Relaxed structures: Mg2SnPBr3

In Mg2SnPBr3, a fraction x of the Mg atoms was replaced by Ca. Every composition used one cell of 7 atoms with 2 of these sites, and the atoms and the lattice relaxed.

Mg2SnPBr3 (P4/mmm), relaxed in r2SCAN (VASP):
{"group": "P4/mmm", "cell": {"a": 5.619, "c": 5.681}, "sites": [["Br", "1a", 0, 0, 0], ["Br", "2e", 0, 0.5, 0.5], ["Mg", "2f", 0, 0.5, 0], ["P", "1c", 0.5, 0.5, 0], ["Sn", "1d", 0.5, 0.5, 0.5]]}

Mg2SnPBr3 (P4/mmm), relaxed in PBEsol (VASP):
{"group": "P4/mmm", "cell": {"a": 5.589, "c": 5.625}, "sites": [["Br", "1a", 0, 0, 0], ["Br", "2e", 0, 0.5, 0.5], ["Mg", "2f", 0, 0.5, 0], ["P", "1c", 0.5, 0.5, 0], ["Sn", "1d", 0.5, 0.5, 0.5]]}

Mg2SnPBr3 (P4/mmm), relaxed in SCAN (VASP):
{"group": "P4/mmm", "cell": {"a": 5.606, "c": 5.678}, "sites": [["Br", "1a", 0, 0, 0], ["Br", "2e", 0, 0.5, 0.5], ["Mg", "2f", 0, 0.5, 0], ["P", "1c", 0.5, 0.5, 0], ["Sn", "1d", 0.5, 0.5, 0.5]]}

CaMgSnPBr3 (Pmmm), unstable to distortion according to a learned potential, relaxed in PBEsol (VASP):
{"group": "Pmmm", "cell": {"a": 5.652, "b": 5.722, "c": 5.837}, "sites": [["Br", "1a", 0, 0, 0], ["Br", "1f", 0.5, 0.5, 0], ["Br", "1g", 0, 0.5, 0.5], ["Ca", "1b", 0.5, 0, 0], ["Mg", "1c", 0, 0, 0.5], ["P", "1d", 0.5, 0, 0.5], ["Sn", "1h", 0.5, 0.5, 0.5]]}

CaMgSnPBr3 (Pmmm), unstable to distortion according to a learned potential, relaxed in SCAN (VASP):
{"group": "Pmmm", "cell": {"a": 5.677, "b": 5.777, "c": 5.88}, "sites": [["Br", "1a", 0, 0, 0], ["Br", "1f", 0.5, 0.5, 0], ["Br", "1g", 0, 0.5, 0.5], ["Ca", "1b", 0.5, 0, 0], ["Mg", "1c", 0, 0, 0.5], ["P", "1d", 0.5, 0, 0.5], ["Sn", "1h", 0.5, 0.5, 0.5]]}

Ca2SnPBr3 (P4/mmm), unstable to distortion according to a learned potential, relaxed in PBEsol (VASP):
{"group": "P4/mmm", "cell": {"a": 5.871, "c": 5.802}, "sites": [["Br", "1a", 0, 0, 0], ["Br", "2e", 0, 0.5, 0.5], ["Ca", "2f", 0, 0.5, 0], ["P", "1c", 0.5, 0.5, 0], ["Sn", "1d", 0.5, 0.5, 0.5]]}

Ca2SnPBr3 (P4/mmm), unstable to distortion according to a learned potential, relaxed in SCAN (VASP):
{"group": "P4/mmm", "cell": {"a": 5.925, "c": 5.852}, "sites": [["Br", "1a", 0, 0, 0], ["Br", "2e", 0, 0.5, 0.5], ["Ca", "2f", 0, 0.5, 0], ["P", "1c", 0.5, 0.5, 0], ["Sn", "1d", 0.5, 0.5, 0.5]]}
